Relaxed structures from a DFT study of a vacancy of O next to a vacancy of Zr in HfZrO4 (Pc)

They can include metastable forms and reference structures, such as a clean host or a free molecule. Learned potentials proposed many of the starting structures, and made any amorphous part.

A periodic cell (24 Hf, 95 O and 23 Zr atoms, charge -2), relaxed in r2SCAN:
142
Lattice="-5.2808 -10.1022 5.078 -5.2348 5.0511 -10.1561 5.2962 -5.0511 -10.1561" pbc="T T T"
Zr -0.121 -1.185 -17.757
O -1.326 -4.913 -16.538
O -1.368 0.19 -16.494
O -0.675 -2.203 -15.944
Hf -2.348 -6.228 -15.157
Hf 0.203 -3.937 -15.173
Hf -2.393 -1.194 -15.215
O -1.352 -4.678 -14.079
O -3.863 -5.309 -13.96
O -3.783 -0.183 -13.975
O -1.153 0.204 -13.971
O -1.898 -7.329 -13.522
O -4.583 -7.96 -13.394
O -4.535 -2.916 -13.413
O 0.711 -2.86 -13.415
O -1.935 -2.099 -13.344
Zr -2.735 -8.863 -12.696
Zr -5.39 -6.228 -12.699
Zr -2.69 -3.933 -12.699
Zr 2.475 -3.922 -12.689
Zr -0.119 -1.188 -12.671
Zr -2.741 1.169 -12.707
O -4.018 -10.296 -11.408
O -1.348 -9.881 -11.405
O -4.016 -5.228 -11.427
O 1.399 -5.191 -11.374
O 3.962 -4.847 -11.428
O -3.992 -0.176 -11.425
O -1.376 0.221 -11.407
O -1.426 -4.761 -11.318
O -3.316 -7.89 -10.875
O 1.908 -2.793 -10.892
O -5.957 -2.212 -10.864
O -3.321 2.201 -10.872
O -5.951 -7.235 -10.841
O -3.351 -2.819 -10.836
O -0.672 -2.162 -10.831
O -0.681 -7.228 -10.425
Hf -5.045 -8.934 -10.171
Hf -2.362 -6.204 -10.163
Hf 2.803 -6.181 -10.202
Hf 0.202 -3.963 -10.232
Hf -5.037 -3.888 -10.16
Hf -2.408 -1.182 -10.164
Hf -5.039 1.178 -10.154
Hf -2.437 -11.28 -10.145
Hf 0.21 -8.91 -10.094
O -3.807 -10.286 -8.886
O -1.19 -9.908 -8.858
O 1.421 -5.275 -8.873
O -3.811 -5.24 -8.891
O -6.445 -4.872 -8.906
O 4.059 -4.869 -8.905
O -3.808 -0.179 -8.908
O -6.437 0.184 -8.91
O -1.169 0.208 -8.878
O -1.183 -4.825 -8.829
O -1.908 -12.286 -8.353
O -7.18 -2.182 -8.358
O -4.548 2.191 -8.374
O -4.564 -7.954 -8.338
O -7.2 -7.217 -8.342
O 3.337 -7.23 -8.344
O -4.559 -2.916 -8.307
O 0.712 -2.889 -8.348
O -1.945 -2.143 -8.308
O 0.705 -8.001 -8.21
O -2.003 -7.148 -8.158
Zr -5.399 -6.259 -7.669
Zr -0.141 -11.288 -7.593
Zr -2.767 -8.912 -7.588
Zr 2.521 -8.935 -7.587
Zr -0.158 -6.26 -7.619
Zr -8.057 -3.851 -7.626
Zr -2.754 -3.872 -7.616
Zr 2.472 -3.882 -7.626
Zr -5.389 -1.174 -7.636
Zr -0.133 -1.205 -7.626
Zr -2.773 1.199 -7.606
O -6.654 -4.872 -6.369
O -4.019 -0.194 -6.382
O 1.247 -10.292 -6.328
O -4.033 -10.246 -6.327
O -1.393 -9.911 -6.318
O -9.273 -5.27 -6.348
O -4.029 -5.283 -6.342
O 1.23 -5.249 -6.335
O -1.406 -4.848 -6.288
O -1.388 0.211 -6.337
O -0.711 -12.279 -5.758
O -5.969 -7.229 -5.808
O -8.624 -2.862 -5.827
O -3.39 -2.859 -5.757
O 1.926 -2.864 -5.79
O -5.962 -2.22 -5.825
O -0.705 -2.196 -5.793
O -3.342 2.222 -5.832
O -3.328 -7.9 -5.728
O 1.941 -7.923 -5.749
O -0.709 -7.216 -5.702
Hf -5.138 -3.948 -5.234
Hf 0.205 -13.976 -5.08
Hf -2.464 -11.278 -5.068
Hf -5.083 -8.905 -5.072
Hf 0.205 -8.949 -5.075
Hf -7.711 -6.232 -5.073
Hf 0.19 -3.885 -5.085
Hf -2.469 -1.155 -5.101
Hf -2.427 -6.209 -5.037
O -3.721 -0.058 -3.932
O -3.843 -10.263 -3.802
O -1.222 -9.876 -3.798
O -9.081 -5.228 -3.824
O -6.403 -4.861 -3.838
O -3.834 -4.883 -3.784
O -1.14 -4.879 -3.773
O -1.15 0.139 -3.819
O -4.543 -7.845 -3.284
O -7.191 -7.202 -3.266
O 0.681 -2.885 -3.266
O -2.054 -2.175 -3.271
O -1.961 -12.257 -3.245
O -1.975 -7.153 -3.201
Zr -2.781 -8.915 -2.536
Zr -0.09 -6.283 -2.53
Zr -5.411 -6.192 -2.506
Zr -0.14 -1.177 -2.544
Zr -2.612 -3.885 -2.4
O -4.047 -10.29 -1.268
O -1.416 -9.916 -1.264
O -3.979 -5.265 -1.265
O -1.341 -4.908 -1.228
O -0.775 -2.25 -0.788
O -3.353 -7.936 -0.695
O -5.974 -7.227 -0.722
O -3.367 -2.882 -0.721
Hf -2.46 -11.276 -0.013
Hf -5.108 -8.937 -0.005
Hf -2.46 -6.256 0.012
O -3.834 -10.288 1.255
O -3.83 -5.262 1.281
O -4.591 -7.937 1.807

A periodic cell (24 Hf, 95 O and 23 Zr atoms, charge -3, net moment 1 μB), relaxed in r2SCAN:
142
Lattice="-5.2808 -10.1022 5.078 -5.2348 5.0511 -10.1561 5.2962 -5.0511 -10.1561" pbc="T T T"
Zr -0.1 -1.175 -17.796
O -1.36 -4.87 -16.502
O -1.321 0.149 -16.545
O -0.66 -2.217 -15.988
Hf 0.211 -3.901 -15.286
Hf -2.409 -6.226 -15.231
Hf -2.34 -1.177 -15.161
O -1.348 0.377 -14.082
O -3.79 -5.235 -13.978
O -1.127 -4.88 -13.978
O -3.86 -0.256 -13.962
O -1.932 -2.27 -13.521
O -4.543 -7.922 -13.448
O -1.898 -7.219 -13.424
O -4.591 -2.917 -13.388
Zr -2.763 -8.912 -12.687
Zr -5.397 -6.239 -12.682
Zr -0.107 -6.204 -12.679
Zr 2.563 -3.868 -12.655
Zr -2.729 -3.822 -12.698
Zr -2.696 1.123 -12.706
O -4.002 -10.31 -11.455
O -1.374 -9.895 -11.411
O 1.294 -5.278 -11.421
O -4.018 -5.242 -11.406
O 3.914 -4.883 -11.414
O -1.354 -4.839 -11.404
O -4.019 -0.174 -11.431
O -1.427 0.29 -11.328
O -3.329 -7.879 -10.915
O -5.947 -7.245 -10.854
O -0.68 -7.232 -10.865
O -3.311 -2.84 -10.87
O 1.962 -2.898 -10.837
O -5.948 -2.182 -10.84
O -3.347 2.225 -10.835
O -0.677 -2.157 -10.403
Hf -2.447 -11.257 -10.159
Hf 0.2 -8.931 -10.159
Hf 2.834 -6.228 -10.168
Hf -5.044 -3.877 -10.166
Hf -2.366 -1.146 -10.167
Hf -5.041 1.172 -10.165
Hf -5.074 -8.986 -10.096
Hf -2.432 -6.227 -10.149
Hf 0.218 -3.85 -10.121
O -3.69 -10.135 -9.01
O -1.121 -9.953 -8.894
O 1.46 -5.262 -8.883
O -3.809 -5.231 -8.887
O 4.085 -4.861 -8.92
O -6.438 -4.844 -8.892
O -1.189 -4.848 -8.865
O -3.816 -0.188 -8.899
O -6.439 0.186 -8.898
O -1.189 0.228 -8.842
O 3.352 -7.226 -8.366
O -1.997 -12.257 -8.33
O -4.572 -7.906 -8.332
O 0.709 -7.935 -8.343
O -1.911 -7.224 -8.347
O -7.218 -7.146 -8.266
O -4.568 -2.894 -8.33
O -7.197 -2.162 -8.334
O -4.55 2.148 -8.322
O 0.707 -2.953 -8.213
O -2.013 -2.09 -8.149
Zr -0.117 -11.279 -7.616
Zr -2.796 -8.966 -7.604
Zr 2.495 -8.898 -7.611
Zr -5.404 -6.238 -7.594
Zr -0.137 -6.23 -7.603
Zr -8.028 -3.878 -7.627
Zr -2.77 -3.861 -7.592
Zr 2.516 -3.883 -7.595
Zr -5.396 -1.185 -7.642
Zr -0.156 -1.213 -7.635
Zr -2.76 1.17 -7.62
O -1.317 -9.889 -6.35
O -9.285 -5.229 -6.354
O 1.263 -10.311 -6.342
O -3.878 -10.243 -6.3
O -4.034 -5.203 -6.328
O 1.249 -5.238 -6.331
O -1.395 -4.861 -6.322
O -6.662 -4.835 -6.327
O -4.022 -0.207 -6.35
O -1.388 0.199 -6.312
O -0.723 -12.308 -5.824
O 1.906 -7.905 -5.821
O -3.372 -7.848 -5.806
O -5.955 -7.216 -5.753
O -0.708 -7.228 -5.761
O -8.6 -2.853 -5.798
O -5.961 -2.183 -5.794
O -3.332 -2.867 -5.726
O 1.954 -2.879 -5.744
O -0.683 -2.179 -5.727
O -3.345 2.173 -5.741
Hf -5.08 -9.019 -5.16
Hf 0.191 -13.975 -5.094
Hf -2.475 -11.244 -5.127
Hf 0.204 -8.926 -5.08
Hf -7.696 -6.235 -5.083
Hf -2.459 -6.227 -5.071
Hf -5.087 -3.865 -5.064
Hf 0.207 -3.895 -5.073
Hf -2.428 -1.17 -5.071
O -3.861 -10.327 -3.801
O -1.222 -9.918 -3.825
O -9.097 -5.231 -3.835
O -3.841 -5.235 -3.804
O -6.457 -4.859 -3.801
O -1.217 -4.84 -3.801
O -3.808 -0.11 -3.825
O -1.167 0.179 -3.802
O -4.573 -7.949 -3.262
O 0.702 -2.906 -3.255
O -1.947 -12.27 -3.244
O -7.226 -7.196 -3.227
O -1.96 -7.211 -3.245
O -4.567 -2.86 -3.248
O -1.952 -2.145 -3.23
Zr -2.807 -8.938 -2.551
Zr -5.416 -6.261 -2.543
Zr -0.152 -6.233 -2.544
Zr -2.784 -3.869 -2.538
Zr -0.123 -1.212 -2.543
O -4.044 -10.306 -1.264
O -1.411 -9.909 -1.259
O -4.043 -5.249 -1.26
O -1.415 -4.866 -1.259
O -3.346 -7.919 -0.709
O -5.974 -7.244 -0.707
O -3.345 -2.881 -0.7
O -0.722 -2.201 -0.717
Hf -2.439 -11.295 0.016
Hf -5.09 -8.942 -0.014
Hf -2.457 -6.226 -0.005
O -3.838 -10.284 1.254
O -3.821 -5.232 1.264
O -4.594 -7.936 1.809

A periodic cell (24 Hf, 95 O and 23 Zr atoms, charge -4), relaxed in r2SCAN:
142
Lattice="-5.2808 -10.1022 5.078 -5.2348 5.0511 -10.1561 5.2962 -5.0511 -10.1561" pbc="T T T"
Zr -0.098 -1.178 -17.788
O -1.378 -4.891 -16.517
O -1.321 0.153 -16.543
O -0.65 -2.213 -15.97
Hf -2.41 -6.221 -15.236
Hf 0.256 -3.865 -15.211
Hf -2.338 -1.177 -15.161
O -1.347 0.383 -14.082
O -3.806 -5.242 -13.978
O -1.172 -4.875 -14
O -3.86 -0.254 -13.962
O -1.955 -2.253 -13.507
O -4.547 -7.927 -13.444
O -1.894 -7.218 -13.426
O -4.596 -2.921 -13.386
Zr -2.758 -8.904 -12.689
Zr -5.394 -6.239 -12.685
Zr -0.097 -6.147 -12.688
Zr -2.73 -3.826 -12.708
Zr 2.473 -3.842 -12.675
Zr -2.699 1.128 -12.71
O -4.003 -10.308 -11.45
O -1.377 -9.895 -11.409
O 1.328 -5.346 -11.385
O -4.017 -5.238 -11.406
O 3.926 -4.887 -11.418
O -1.359 -4.843 -11.406
O -4.018 -0.176 -11.436
O -1.425 0.289 -11.336
O -3.33 -7.875 -10.916
O -0.679 -7.228 -10.853
O -3.303 -2.843 -10.864
O -5.943 -7.24 -10.847
O 1.982 -2.907 -10.807
O -5.946 -2.185 -10.844
O -3.338 2.217 -10.831
O -0.669 -2.138 -10.369
Hf 0.204 -8.921 -10.16
Hf -2.426 -6.227 -10.15
Hf 2.849 -6.222 -10.172
Hf -5.041 -3.873 -10.163
Hf 0.228 -3.847 -10.159
Hf -2.366 -1.143 -10.169
Hf -5.042 1.17 -10.173
Hf -2.445 -11.258 -10.142
Hf -5.073 -8.982 -10.097
O -3.684 -10.116 -9.009
O -1.116 -9.941 -8.89
O 1.459 -5.26 -8.878
O -3.81 -5.231 -8.886
O 4.085 -4.86 -8.915
O -6.438 -4.843 -8.893
O -1.188 -4.838 -8.875
O -3.82 -0.191 -8.904
O -6.438 0.188 -8.906
O -1.194 0.233 -8.852
O -1.991 -12.238 -8.315
O -4.573 -7.9 -8.327
O 0.706 -7.933 -8.334
O -1.915 -7.213 -8.34
O 3.356 -7.225 -8.349
O -7.217 -7.142 -8.265
O -4.571 -2.891 -8.326
O -7.195 -2.165 -8.339
O -4.549 2.154 -8.335
O 0.713 -2.954 -8.215
O -2.022 -2.081 -8.14
Zr -0.155 -1.219 -7.65
Zr -0.121 -11.284 -7.616
Zr -2.79 -8.958 -7.601
Zr 2.5 -8.904 -7.607
Zr -5.404 -6.231 -7.592
Zr -0.133 -6.218 -7.614
Zr -8.027 -3.876 -7.626
Zr -2.772 -3.858 -7.595
Zr 2.512 -3.883 -7.599
Zr -5.398 -1.168 -7.628
Zr -2.767 1.166 -7.625
O -9.276 -5.24 -6.357
O -4.018 -0.192 -6.35
O 1.252 -10.306 -6.339
O -3.875 -10.244 -6.301
O -1.319 -9.884 -6.348
O -4.033 -5.203 -6.324
O 1.249 -5.238 -6.329
O -1.394 -4.86 -6.328
O -6.66 -4.835 -6.325
O -1.378 0.204 -6.328
O -0.709 -12.293 -5.804
O 1.91 -7.907 -5.81
O -3.371 -7.848 -5.799
O -5.953 -7.217 -5.753
O -0.707 -7.224 -5.762
O -8.603 -2.859 -5.804
O -5.96 -2.188 -5.792
O -3.322 2.176 -5.756
O -3.33 -2.875 -5.727
O 1.963 -2.882 -5.74
O -0.67 -2.185 -5.745
Hf -5.081 -9.021 -5.163
Hf 0.184 -13.984 -5.105
Hf -2.469 -11.244 -5.124
Hf 0.2 -8.924 -5.083
Hf -7.696 -6.235 -5.082
Hf -2.457 -6.222 -5.073
Hf 0.209 -3.89 -5.069
Hf -2.422 -1.169 -5.09
Hf -5.082 -3.857 -5.048
O -3.862 -10.324 -3.804
O -1.228 -9.915 -3.825
O -9.097 -5.229 -3.836
O -3.84 -5.24 -3.8
O -6.459 -4.862 -3.8
O -1.215 -4.846 -3.807
O -3.803 -0.221 -3.843
O -1.178 0.174 -3.822
O -4.576 -7.951 -3.257
O 0.707 -2.901 -3.256
O -1.947 -12.263 -3.233
O -7.225 -7.196 -3.225
O -1.961 -7.213 -3.247
O -4.571 -2.869 -3.226
O -1.932 -2.167 -3.248
Zr -2.809 -8.939 -2.551
Zr -0.141 -1.194 -2.55
Zr -5.419 -6.261 -2.537
Zr -0.155 -6.232 -2.549
Zr -2.792 -3.858 -2.534
O -4.041 -10.312 -1.268
O -1.41 -9.908 -1.259
O -4.045 -5.256 -1.255
O -1.412 -4.877 -1.266
O -3.344 -7.923 -0.708
O -5.968 -7.239 -0.696
O -3.323 -2.907 -0.677
O -0.72 -2.213 -0.729
Hf -2.439 -11.294 0.014
Hf -5.096 -8.948 -0.016
Hf -2.458 -6.225 -0.006
O -3.84 -10.281 1.25
O -3.819 -5.238 1.269
O -4.596 -7.941 1.811

The perfect supercell (24 Hf, 96 O and 24 Zr atoms), relaxed in HSEsol:
144
Lattice="-5.2272 -10.0283 5.0346 -5.188 5.0142 -10.0692 5.2403 -5.0142 -10.0692" pbc="T T T"
Zr -0.113 -1.172 -17.618
O -1.343 -4.823 -16.352
O -1.343 0.191 -16.352
O -0.668 -2.163 -15.805
Hf -2.396 -6.178 -15.103
Hf 0.21 -3.85 -15.103
Hf -2.396 -1.164 -15.103
O -3.781 -5.204 -13.844
O -1.174 -4.824 -13.844
O -3.781 -0.19 -13.844
O -1.174 0.19 -13.844
O -4.497 -7.88 -13.295
O -1.89 -7.162 -13.294
O -4.497 -2.866 -13.295
O 0.718 -2.866 -13.295
O -1.89 -2.148 -13.294
Zr -2.733 -8.856 -12.583
Zr -5.34 -6.186 -12.583
Zr -0.126 -6.186 -12.583
Zr -2.733 -3.842 -12.583
Zr 2.481 -3.842 -12.583
Zr -0.126 -1.172 -12.583
Zr -2.734 1.172 -12.583
O -3.963 -10.219 -11.317
O -1.356 -9.837 -11.317
O -3.963 -5.205 -11.317
O 1.251 -5.205 -11.317
O -1.356 -4.823 -11.317
O 3.858 -4.823 -11.317
O -3.964 -0.191 -11.317
O -1.356 0.192 -11.317
O -3.288 -7.864 -10.77
O -5.895 -7.178 -10.77
O -0.681 -7.178 -10.77
O -3.288 -2.85 -10.77
O 1.926 -2.85 -10.77
O -5.895 -2.163 -10.77
O -0.681 -2.163 -10.77
O -3.288 2.164 -10.77
Hf -2.409 -11.192 -10.068
Hf -5.017 -8.864 -10.068
Hf 0.197 -8.864 -10.068
Hf -2.409 -6.178 -10.068
Hf 2.805 -6.178 -10.068
Hf -5.017 -3.85 -10.068
Hf 0.197 -3.85 -10.068
Hf -2.409 -1.164 -10.068
Hf -5.017 1.164 -10.068
O -3.794 -10.218 -8.81
O -1.187 -9.838 -8.809
O -3.794 -5.204 -8.81
O 1.42 -5.204 -8.81
O -6.401 -4.824 -8.81
O -1.187 -4.824 -8.809
O 4.027 -4.824 -8.809
O -3.794 -0.19 -8.81
O -6.401 0.19 -8.809
O -1.187 0.19 -8.81
O -1.903 -12.176 -8.259
O -4.51 -7.88 -8.26
O 0.704 -7.88 -8.26
O -7.117 -7.162 -8.259
O -1.903 -7.162 -8.259
O 3.311 -7.162 -8.259
O -4.51 -2.866 -8.26
O 0.705 -2.866 -8.26
O -7.117 -2.148 -8.259
O -1.903 -2.148 -8.259
O -4.51 2.148 -8.26
Zr -0.139 -11.2 -7.549
Zr -2.747 -8.856 -7.549
Zr 2.468 -8.856 -7.549
Zr -5.353 -6.186 -7.549
Zr -0.139 -6.186 -7.549
Zr -7.961 -3.842 -7.549
Zr -2.747 -3.842 -7.549
Zr 2.468 -3.842 -7.549
Zr -5.353 -1.172 -7.549
Zr -0.139 -1.172 -7.549
Zr -2.747 1.172 -7.549
O -3.977 -10.219 -6.283
O 1.238 -10.219 -6.283
O -1.369 -9.837 -6.283
O -9.191 -5.205 -6.283
O -3.977 -5.205 -6.283
O 1.238 -5.205 -6.283
O -6.584 -4.823 -6.283
O -1.369 -4.823 -6.283
O -3.977 -0.191 -6.283
O -1.369 0.191 -6.283
O -0.694 -12.192 -5.736
O -3.301 -7.864 -5.736
O 1.913 -7.864 -5.736
O -5.908 -7.178 -5.736
O -0.694 -7.178 -5.736
O -8.516 -2.85 -5.736
O -3.301 -2.85 -5.736
O 1.913 -2.85 -5.736
O -5.908 -2.163 -5.736
O -0.694 -2.163 -5.736
O -3.301 2.164 -5.736
Hf 0.184 -13.879 -5.033
Hf -2.422 -11.192 -5.033
Hf -5.03 -8.864 -5.033
Hf 0.184 -8.864 -5.033
Hf -7.637 -6.178 -5.033
Hf -2.422 -6.178 -5.033
Hf -5.03 -3.85 -5.033
Hf 0.184 -3.85 -5.033
Hf -2.422 -1.164 -5.033
O -3.807 -10.218 -3.775
O -1.2 -9.838 -3.775
O -9.021 -5.204 -3.775
O -3.807 -5.204 -3.775
O -6.414 -4.824 -3.775
O -1.2 -4.824 -3.775
O -3.807 -0.19 -3.775
O -1.2 0.19 -3.775
O -1.916 -12.176 -3.225
O -4.523 -7.88 -3.225
O -7.13 -7.162 -3.225
O -1.916 -7.162 -3.225
O -4.523 -2.866 -3.225
O 0.691 -2.866 -3.225
O -1.916 -2.148 -3.225
Zr -2.76 -8.856 -2.514
Zr -5.366 -6.186 -2.514
Zr -0.152 -6.186 -2.514
Zr -2.76 -3.842 -2.514
Zr -0.152 -1.172 -2.514
O -3.99 -10.219 -1.248
O -1.382 -9.837 -1.248
O -3.99 -5.205 -1.248
O -1.382 -4.823 -1.248
O -3.314 -7.864 -0.701
O -5.921 -7.178 -0.701
O -3.314 -2.85 -0.701
O -0.707 -2.163 -0.701
Hf -2.436 -11.192 0.001
Hf -5.043 -8.864 0.001
Hf -2.436 -6.178 0.001
O -3.82 -10.218 1.26
O -3.82 -5.204 1.26
O -4.536 -7.88 1.809

A periodic cell (24 Hf, 95 O and 23 Zr atoms, charge -2), relaxed in HSEsol:
142
Lattice="-5.2272 -10.0283 5.0346 -5.188 5.0142 -10.0692 5.2403 -5.0142 -10.0692" pbc="T T T"
Zr -0.129 -1.173 -17.608
O -1.307 -4.873 -16.398
O -1.349 0.193 -16.358
O -3.259 -2.864 -15.766
O -0.669 -2.177 -15.812
Hf -2.377 -1.183 -15.088
Hf -2.332 -6.179 -15.028
Hf 0.198 -3.907 -15.046
O -1.353 -4.643 -13.957
O -3.766 -0.185 -13.855
O -1.16 0.204 -13.852
O -3.84 -5.27 -13.836
O -1.873 -7.286 -13.412
O -4.541 -7.904 -13.274
O -4.496 -2.898 -13.295
O 0.706 -2.836 -13.301
O -1.92 -2.081 -13.226
Zr -2.716 -8.803 -12.593
Zr -5.347 -6.181 -12.59
Zr -2.677 -3.903 -12.588
Zr 2.444 -3.892 -12.583
Zr -0.126 -1.177 -12.565
Zr -2.724 1.158 -12.601
O -3.97 -10.224 -11.314
O -1.325 -9.795 -11.311
O -3.977 -5.194 -11.33
O 1.388 -5.154 -11.282
O 3.927 -4.812 -11.334
O -3.949 -0.179 -11.332
O -1.358 0.222 -11.314
O -1.418 -4.725 -11.222
O -3.275 -7.842 -10.782
O 1.888 -2.782 -10.803
O -5.901 -2.186 -10.774
O -3.289 2.174 -10.784
O -5.891 -7.171 -10.749
O -3.323 -2.807 -10.748
O -0.667 -2.139 -10.74
O -0.652 -7.14 -10.273
Hf -2.416 -11.193 -10.061
Hf -4.999 -8.869 -10.085
Hf -2.351 -6.151 -10.068
Hf 2.772 -6.138 -10.117
Hf -4.997 -3.861 -10.074
Hf 0.194 -3.937 -10.146
Hf -2.39 -1.172 -10.079
Hf -4.994 1.167 -10.069
Hf 0.204 -8.844 -10
O -3.787 -10.211 -8.807
O -1.198 -9.832 -8.78
O -3.794 -5.202 -8.81
O 1.392 -5.238 -8.797
O -6.402 -4.835 -8.826
O 4.004 -4.832 -8.827
O -3.789 -0.18 -8.831
O -6.393 0.184 -8.832
O -1.176 0.206 -8.801
O -1.193 -4.778 -8.749
O -1.886 -12.193 -8.281
O -4.524 -7.899 -8.262
O -7.131 -7.162 -8.268
O 3.305 -7.176 -8.271
O 0.705 -2.87 -8.275
O -7.109 -2.166 -8.285
O -4.501 2.174 -8.303
O -4.516 -2.897 -8.233
O -1.93 -2.122 -8.23
O 0.695 -7.955 -8.118
O -2.002 -7.083 -8.068
Zr -5.354 -6.211 -7.602
Zr -0.168 -6.216 -7.566
Zr 2.441 -3.858 -7.564
Zr -7.985 -3.826 -7.563
Zr -5.344 -1.164 -7.574
Zr -0.139 -1.195 -7.563
Zr -0.145 -11.202 -7.529
Zr 2.493 -8.872 -7.519
Zr -2.748 -8.848 -7.522
Zr -2.735 -3.844 -7.547
Zr -2.752 1.187 -7.545
O -3.987 -10.175 -6.275
O 1.247 -10.226 -6.274
O -1.372 -9.836 -6.268
O -9.178 -5.236 -6.297
O -3.986 -5.243 -6.287
O 1.225 -5.219 -6.288
O -6.587 -4.837 -6.32
O -3.971 -0.197 -6.332
O -1.366 0.214 -6.288
O -1.385 -4.811 -6.239
O -5.909 -7.167 -5.76
O -8.538 -2.852 -5.779
O -5.904 -2.196 -5.786
O -3.307 2.197 -5.785
O -0.703 -12.181 -5.713
O -3.294 -7.854 -5.679
O -0.698 -7.154 -5.656
O 1.91 -2.856 -5.743
O -3.356 -2.847 -5.704
O -0.694 -2.171 -5.745
Hf -5.096 -3.914 -5.187
Hf -2.445 -1.141 -5.06
Hf 0.2 -13.876 -5.039
Hf -2.444 -11.194 -5.026
Hf 0.202 -8.885 -5.035
Hf -5.037 -8.842 -5.029
Hf -7.64 -6.187 -5.031
Hf -2.407 -6.163 -4.998
Hf 0.187 -3.862 -5.046
O -3.694 -0.06 -3.895
O -3.821 -10.19 -3.767
O -1.224 -9.806 -3.765
O -9.01 -5.194 -3.789
O -6.359 -4.832 -3.806
O -1.153 0.142 -3.785
O -3.813 -4.851 -3.743
O -1.144 -4.843 -3.74
O -4.495 -7.789 -3.254
O -1.94 -12.166 -3.213
O -7.115 -7.149 -3.234
O -1.953 -7.101 -3.171
O 0.677 -2.868 -3.237
O -2.027 -2.158 -3.241
Zr -2.759 -8.852 -2.516
Zr -0.094 -6.237 -2.511
Zr -5.359 -6.143 -2.488
Zr -0.145 -1.169 -2.527
Zr -2.585 -3.86 -2.382
O -3.998 -10.219 -1.26
O -1.395 -9.839 -1.255
O -3.93 -5.228 -1.256
O -1.32 -4.871 -1.221
O -0.768 -2.229 -0.788
O -3.317 -7.887 -0.693
O -5.911 -7.16 -0.718
O -3.331 -2.87 -0.718
Hf -2.438 -11.193 -0.015
Hf -5.058 -8.871 -0.006
Hf -2.438 -6.209 0.01
O -3.811 -10.214 1.246
O -3.806 -5.223 1.273
O -4.54 -7.878 1.793

A periodic cell (24 Hf, 95 O and 23 Zr atoms, charge -3, net moment 1 μB), relaxed in HSEsol:
142
Lattice="-5.2272 -10.0283 5.0346 -5.188 5.0142 -10.0692 5.2403 -5.0142 -10.0692" pbc="T T T"
Zr -0.109 -1.166 -17.646
O -1.345 -4.832 -16.364
O -1.301 0.152 -16.404
O -0.656 -2.194 -15.859
Hf 0.197 -3.873 -15.154
Hf -2.393 -6.182 -15.102
Hf -2.324 -1.164 -15.032
O -1.351 0.377 -13.961
O -3.774 -5.201 -13.856
O -1.139 -4.848 -13.859
O -3.839 -0.254 -13.839
O -1.914 -2.258 -13.405
O -4.498 -7.866 -13.332
O -1.88 -7.165 -13.305
O -4.55 -2.899 -13.266
Zr -2.744 -8.85 -12.581
Zr -5.352 -6.19 -12.576
Zr -0.113 -6.155 -12.572
Zr -2.711 -3.799 -12.595
Zr -2.683 1.116 -12.596
Zr 2.532 -3.846 -12.549
O -3.956 -10.238 -11.361
O -1.354 -9.819 -11.318
O -3.97 -5.206 -11.312
O 1.288 -5.242 -11.327
O -1.331 -4.79 -11.308
O 3.882 -4.843 -11.322
O -3.98 -0.178 -11.335
O -1.419 0.287 -11.234
O -3.296 -7.83 -10.824
O -5.888 -7.182 -10.765
O -0.673 -7.165 -10.774
O -3.266 -2.829 -10.773
O 1.947 -2.889 -10.745
O -5.888 -2.155 -10.747
O -3.319 2.199 -10.747
O -0.641 -2.098 -10.232
Hf -2.427 -11.173 -10.072
Hf 0.193 -8.866 -10.074
Hf -2.412 -6.177 -10.064
Hf 2.802 -6.181 -10.083
Hf -4.998 -3.85 -10.081
Hf -2.356 -1.13 -10.071
Hf -5.002 1.162 -10.08
Hf -5.025 -8.919 -10.013
Hf 0.213 -3.82 -10.029
O -3.666 -10.063 -8.93
O -1.126 -9.877 -8.815
O -3.789 -5.194 -8.808
O 1.428 -5.223 -8.807
O -6.392 -4.807 -8.817
O -1.197 -4.807 -8.787
O 4.028 -4.825 -8.841
O -3.799 -0.186 -8.82
O -6.396 0.186 -8.819
O -1.201 0.241 -8.763
O -1.973 -12.169 -8.254
O 0.703 -7.877 -8.27
O -4.523 -7.845 -8.261
O -1.889 -7.167 -8.275
O 3.319 -7.172 -8.293
O -4.529 -2.877 -8.254
O -7.129 -2.144 -8.259
O -7.15 -7.091 -8.192
O -4.507 2.131 -8.25
O 0.699 -2.948 -8.118
O -2.016 -2.059 -8.055
Zr -0.123 -11.197 -7.554
Zr -7.956 -3.853 -7.566
Zr -5.351 -1.174 -7.577
Zr -0.167 -1.207 -7.587
Zr -2.741 1.162 -7.552
Zr -2.772 -8.899 -7.542
Zr 2.464 -8.836 -7.548
Zr -5.358 -6.19 -7.532
Zr -0.141 -6.18 -7.54
Zr 2.489 -3.858 -7.528
Zr -2.752 -3.834 -7.525
O -3.834 -10.17 -6.252
O 1.257 -10.24 -6.292
O -1.298 -9.815 -6.3
O -9.187 -5.196 -6.304
O -3.988 -5.17 -6.277
O 1.249 -5.211 -6.278
O -6.59 -4.797 -6.277
O -1.373 -4.824 -6.272
O -3.979 -0.206 -6.297
O -1.366 0.199 -6.264
O -0.712 -12.209 -5.776
O 1.89 -7.859 -5.772
O -3.339 -7.799 -5.76
O -8.514 -2.845 -5.753
O -5.896 -7.156 -5.706
O -0.7 -7.166 -5.715
O -3.299 -2.86 -5.675
O 1.943 -2.873 -5.692
O -5.902 -2.158 -5.747
O -0.672 -2.154 -5.682
O -3.31 2.147 -5.691
Hf 0.187 -13.875 -5.052
Hf -2.451 -11.162 -5.085
Hf -5.034 -8.957 -5.118
Hf 0.199 -8.862 -5.038
Hf -7.625 -6.189 -5.042
Hf -2.439 -6.18 -5.029
Hf 0.204 -3.868 -5.034
Hf -5.042 -3.84 -5.021
Hf -2.406 -1.162 -5.035
O -3.837 -10.252 -3.77
O -1.225 -9.845 -3.791
O -9.024 -5.194 -3.802
O -3.82 -5.198 -3.769
O -6.411 -4.822 -3.767
O -1.219 -4.804 -3.769
O -3.785 -0.112 -3.791
O -1.172 0.179 -3.769
O -1.926 -12.178 -3.214
O -4.527 -7.893 -3.233
O -1.94 -7.156 -3.214
O -7.158 -7.137 -3.193
O 0.694 -2.888 -3.225
O -4.522 -2.841 -3.216
O -1.932 -2.128 -3.202
Zr -2.785 -8.878 -2.533
Zr -5.368 -6.214 -2.522
Zr -0.157 -6.186 -2.524
Zr -2.762 -3.842 -2.519
Zr -0.127 -1.202 -2.525
O -3.995 -10.24 -1.262
O -1.386 -9.833 -1.253
O -3.994 -5.214 -1.252
O -1.394 -4.827 -1.252
O -3.309 -7.874 -0.706
O -5.911 -7.182 -0.702
O -3.309 -2.87 -0.696
O -0.713 -2.175 -0.715
Hf -2.417 -11.211 0.011
Hf -5.041 -8.882 -0.019
Hf -2.436 -6.18 -0.007
O -3.815 -10.213 1.243
O -3.798 -5.195 1.254
O -4.544 -7.882 1.794
